Relaxed structures: P21/c SrBiO3(011) on 4H SiC(10-10)

1 cell of SrBiO3(011) on 2 of SiC(10-10), with [100] along [1-210]; the film is strained by +3.6% and −3.8% in the plane and +0.1% along its normal. The learned potential PET-MAD placed the film on the substrate, for up to three pairs of terminations. DFT then relaxed up to 6 Å on each side of the interface, with the rest of the substrate held and the rest of the film rigid, and the same atoms of each slab alone.

The interface (20 Bi, 56 C, 60 O, 56 Si and 20 Sr atoms), relaxed in r2SCAN+rVV10:
212
Lattice="6.1479 0 0 0 10.0628 0 0 0 57.6" pbc="T T F"
C 1.536 0.694 7.138
C 4.61 0.694 7.138
Si 1.536 2.399 7.2
Si 4.61 2.399 7.2
Si 3.072 9.985 7.748
Si 6.146 9.985 7.748
C 3.072 3.258 7.757
C 6.146 3.258 7.757
C 3.071 8.194 7.984
C 6.146 8.194 7.984
Si 3.072 5.066 8.054
Si 6.146 5.066 8.054
Si 1.535 7.62 8.719
Si 4.609 7.62 8.719
C 1.536 5.689 8.791
C 4.61 5.689 8.791
C 3.073 0.627 9.665
C 6.147 0.627 9.665
Si 0 2.467 9.7
Si 3.074 2.467 9.7
Si 1.536 0.002 10.536
Si 4.61 0.002 10.536
C 1.536 3.169 10.524
C 4.61 3.169 10.524
Si 1.537 5.047 10.596
Si 4.611 5.047 10.596
C 1.536 8.179 10.572
C 4.61 8.179 10.572
C 3.073 5.664 11.441
C 6.147 5.664 11.441
Si 0 7.579 11.434
Si 3.074 7.579 11.434
C 1.537 0.625 12.33
C 4.611 0.625 12.33
Si 1.537 2.516 12.33
Si 4.611 2.516 12.33
Si 0 0.001 13.217
Si 3.074 0.001 13.217
C 0 3.147 13.217
C 3.074 3.147 13.217
Si 0 5.033 13.217
Si 3.074 5.033 13.217
C 0 8.178 13.217
C 3.074 8.178 13.217
C 1.537 5.656 14.104
C 4.611 5.656 14.104
Si 1.537 7.548 14.104
Si 4.611 7.548 14.104
C 0 0.625 14.992
C 3.074 0.625 14.992
Si 0 2.516 14.992
Si 3.074 2.516 14.992
Si 1.537 0.001 15.879
Si 4.611 0.001 15.879
C 1.537 3.147 15.879
C 4.611 3.147 15.879
Si 1.537 5.033 15.879
Si 4.611 5.033 15.879
C 1.537 8.178 15.879
C 4.611 8.178 15.879
C 0 5.656 16.767
C 3.074 5.656 16.767
Si 0 7.548 16.767
Si 3.074 7.548 16.767
C 1.537 0.625 17.654
C 4.611 0.625 17.654
Si 1.537 2.516 17.654
Si 4.611 2.516 17.654
Si 0 0.001 18.541
Si 3.074 0.001 18.541
C 0 3.147 18.541
C 3.074 3.147 18.541
Si 0 5.033 18.541
Si 3.074 5.033 18.541
C 0 8.178 18.541
C 3.074 8.178 18.541
C 1.537 5.656 19.429
C 4.611 5.656 19.429
Si 1.537 7.548 19.429
Si 4.611 7.548 19.429
C 3.074 0.626 20.315
C 6.141 0.623 20.303
Si 0 2.518 20.307
Si 3.078 2.524 20.321
C 4.623 3.146 21.192
C 1.532 3.155 21.179
Si 1.544 5.042 21.222
Si 4.612 5.034 21.212
C 1.543 8.166 21.218
C 4.621 8.175 21.221
Si 1.531 10.045 21.164
Si 4.608 10.054 21.191
C 6.138 5.642 22.108
C 3.095 5.667 22.104
Si 0.009 7.525 22.124
Si 3.087 7.558 22.151
C 1.516 0.616 22.918
C 4.595 0.627 22.988
Si 1.52 2.512 22.96
Si 4.628 2.524 22.999
C 3.066 3.213 23.636
Si 6.145 9.955 23.637
Si 3.028 0.028 23.882
C 0.011 3.133 23.873
Si 0.059 4.999 23.906
Si 3.011 5.021 23.928
C 0.02 8.17 23.944
C 3.093 8.21 23.931
C 1.526 5.689 24.735
C 4.631 5.641 24.876
Si 1.587 7.512 24.864
Si 4.613 7.578 24.889
O 2.848 0.778 25.282
Bi 0.283 1.817 25.817
O 4.725 5.096 26.123
O 1.648 7.981 26.427
O 4.691 8.073 26.414
O 1.339 2.936 27.14
O 4.921 1.894 27.277
Sr 0.674 5.429 27.324
Sr 3.411 9.92 27.315
Bi 3.567 3.593 28.07
Bi 0.257 8.818 28.19
O 1.702 0.112 29.055
O 4.935 4.983 29.104
O 1.017 7.158 29.202
Sr 0.326 2.236 29.415
O 1.847 4.362 29.574
O 4.693 9.059 29.622
O 3.925 2.324 29.738
Sr 3.393 6.937 29.929
Bi 0.312 5.476 30.736
Bi 3.24 0.4 30.765
O 1.362 1.53 31.57
Sr 3.221 3.622 31.815
O 2.611 8.594 31.889
O 5.001 6.832 32.045
O 2.095 5.814 32.126
O 5.687 3.861 32.306
Sr 0.146 8.976 32.252
O 4.602 1.13 32.568
Bi 0.205 2.132 33.274
Bi 3.28 7.164 33.272
O 1.956 3.14 33.978
O 0.875 0.41 34.249
Sr 0.264 5.348 34.297
O 4.468 8.519 34.409
O 1.553 7.497 34.491
Sr 3.337 0.644 34.731
O 3.948 5.743 34.665
O 5.197 2.736 34.978
Bi 3.278 3.855 35.758
Bi 0.206 8.887 35.757
O 1.362 4.977 36.537
Sr 3.221 7.069 36.783
O 2.611 1.978 36.857
O 5.001 0.216 37.012
O 2.095 9.261 37.093
Sr 0.146 2.361 37.22
O 5.687 7.308 37.274
O 4.602 4.577 37.535
Bi 3.28 0.549 38.24
Bi 0.205 5.58 38.241
O 1.956 6.587 38.946
O 0.875 3.858 39.216
Sr 0.264 8.795 39.264
O 4.468 1.904 39.376
O 1.553 0.882 39.458
O 3.948 9.191 39.632
Sr 3.337 4.092 39.699
O 5.197 6.183 39.945
Bi 0.206 2.271 40.724
Bi 3.278 7.303 40.725
O 1.362 8.425 41.504
Sr 3.221 0.454 41.75
O 2.611 5.426 41.824
O 5.001 3.664 41.979
O 2.095 2.646 42.06
O 5.687 0.693 42.241
Sr 0.146 5.808 42.187
O 4.602 8.024 42.502
Bi 3.28 3.996 43.207
Bi 0.205 9.027 43.209
O 1.956 10.035 43.913
Sr 0.264 2.18 44.232
O 0.875 7.305 44.183
O 4.468 5.351 44.343
O 1.553 4.329 44.425
O 3.948 2.575 44.599
Sr 3.337 7.539 44.666
O 5.197 9.631 44.912
Bi 0.171 5.697 45.622
Bi 3.317 0.677 45.665
O 1.463 2.018 46.629
Sr 3.156 3.936 46.77
O 4.936 7 46.847
O 2.035 6.126 46.921
O 2.681 8.98 46.874
O 5.598 4.127 47.267
O 4.705 1.2 47.371
Sr 0.156 9.204 47.395
Bi 3.237 7.35 48.149
Bi 0.084 2.423 48.212
Sr 0.077 6.071 48.999
O 1.408 3.903 49.225
O 1.62 7.911 49.238
O 4.645 8.414 49.173
Sr 3.226 0.362 49.285
O 0.822 0.884 49.255
O 3.834 5.554 49.278
O 4.284 2.631 49.655
Bi 3.079 4.061 50.474

The strained slab of P21/c SrBiO3(011) alone (20 Bi, 60 O and 20 Sr atoms), relaxed in r2SCAN+rVV10:
100
Lattice="6.1479 0 0 0 10.0628 0 0 0 38.4" pbc="T T F"
Bi 0.377 1.967 7.01
O 1.37 8.138 7.671
O 2.623 4.913 7.841
Sr 3.278 9.657 7.997
O 5.48 3.373 8.088
O 5.672 0.505 8.212
O 2.119 1.935 8.15
Sr 0.301 5.706 8.187
O 4.693 7.745 8.65
Bi 3.357 3.621 9.161
Bi 0.253 8.706 9.27
O 1.991 9.681 10.067
O 4.605 4.938 10.303
O 0.92 6.952 10.283
Sr 0.314 1.865 10.356
O 3.971 2.144 10.48
O 1.74 3.937 10.536
Sr 3.379 7.04 10.66
O 5.325 9.431 10.933
Bi 3.336 0.29 11.739
Bi 0.301 5.325 11.681
O 1.451 1.411 12.488
Sr 3.311 3.502 12.733
O 2.701 8.475 12.807
O 2.185 5.694 13.044
O 5.09 6.713 12.963
O 5.777 3.742 13.224
Sr 0.236 8.857 13.17
O 4.692 1.01 13.486
Bi 0.295 2.013 14.192
Bi 3.369 7.045 14.19
O 2.046 3.021 14.896
O 0.964 0.291 15.166
Sr 0.353 5.229 15.215
O 4.558 8.4 15.326
O 1.642 7.378 15.409
Sr 3.427 0.525 15.649
O 4.038 5.624 15.583
O 5.287 2.617 15.895
Bi 3.367 3.736 16.676
Bi 0.296 8.768 16.674
O 1.451 4.858 17.455
Sr 3.311 6.95 17.701
O 2.701 1.859 17.774
O 5.09 0.097 17.93
O 2.185 9.142 18.011
Sr 0.236 2.241 18.138
O 5.777 7.189 18.192
O 4.692 4.458 18.453
Bi 3.369 0.43 19.157
Bi 0.295 5.461 19.159
O 2.046 6.468 19.863
O 0.964 3.739 20.134
Sr 0.353 8.676 20.182
O 4.558 1.785 20.294
O 1.642 0.762 20.376
Sr 3.427 3.973 20.616
O 4.038 9.072 20.55
O 5.287 6.064 20.863
Bi 0.296 2.152 21.642
Bi 3.367 7.183 21.643
O 1.451 8.306 22.422
Sr 3.311 0.334 22.668
O 2.701 5.307 22.742
O 5.09 3.545 22.897
O 2.185 2.526 22.978
Sr 0.236 5.689 23.105
O 5.777 0.574 23.159
O 4.692 7.905 23.42
Bi 3.369 3.877 24.125
Bi 0.295 8.908 24.126
O 2.046 9.915 24.831
Sr 0.353 2.061 25.149
O 0.964 7.186 25.101
O 1.642 4.21 25.343
O 4.558 5.232 25.261
O 4.038 2.456 25.517
Sr 3.427 7.42 25.584
O 5.287 9.511 25.83
Bi 0.261 5.577 26.54
Bi 3.407 0.558 26.583
O 1.553 1.898 27.547
Sr 3.245 3.816 27.688
O 2.125 6.007 27.839
O 5.025 6.881 27.765
O 2.771 8.861 27.792
O 5.687 4.007 28.184
O 4.794 1.081 28.289
Sr 0.246 9.084 28.313
Bi 0.174 2.304 29.13
Bi 3.326 7.231 29.067
Sr 0.167 5.952 29.917
O 1.498 3.784 30.143
O 4.735 8.295 30.091
Sr 3.315 0.243 30.203
O 0.912 0.764 30.172
O 3.924 5.435 30.196
O 1.71 7.792 30.156
O 4.374 2.512 30.573
Bi 3.169 3.942 31.392
